Relaxed crystal structures

CdCr2O4 (Fd-3m), relaxed in r2SCAN+rVV10:
{"group": "Fd-3m", "origin": 2, "cell": {"a": 8.585}, "sites": [["Cr", "16c", 0, 0, 0], ["Cd", "8b", 0.375, 0.375, 0.375], ["O", "32e", 0.2316, 0.2316, 0.2316]]}

HgCr2O4 (Fd-3m), relaxed in r2SCAN+rVV10:
{"group": "Fd-3m", "origin": 2, "cell": {"a": 8.661}, "sites": [["Cr", "16c", 0, 0, 0], ["Hg", "8b", 0.375, 0.375, 0.375], ["O", "32e", 0.2292, 0.2292, 0.2292]]}

Mn2CrO4 (Fd-3m), relaxed in r2SCAN+rVV10:
{"group": "Fd-3m", "origin": 2, "cell": {"a": 8.472}, "sites": [["Mn", "16c", 0, 0, 0], ["Cr", "8b", 0.375, 0.375, 0.375], ["O", "32e", 0.2515, 0.2515, 0.2515]]}

CaCr2O4 (Fd-3m), relaxed in r2SCAN+rVV10:
{"group": "Fd-3m", "origin": 2, "cell": {"a": 8.656}, "sites": [["Cr", "16c", 0, 0, 0], ["Ca", "8b", 0.375, 0.375, 0.375], ["O", "32e", 0.2309, 0.2309, 0.2309]]}
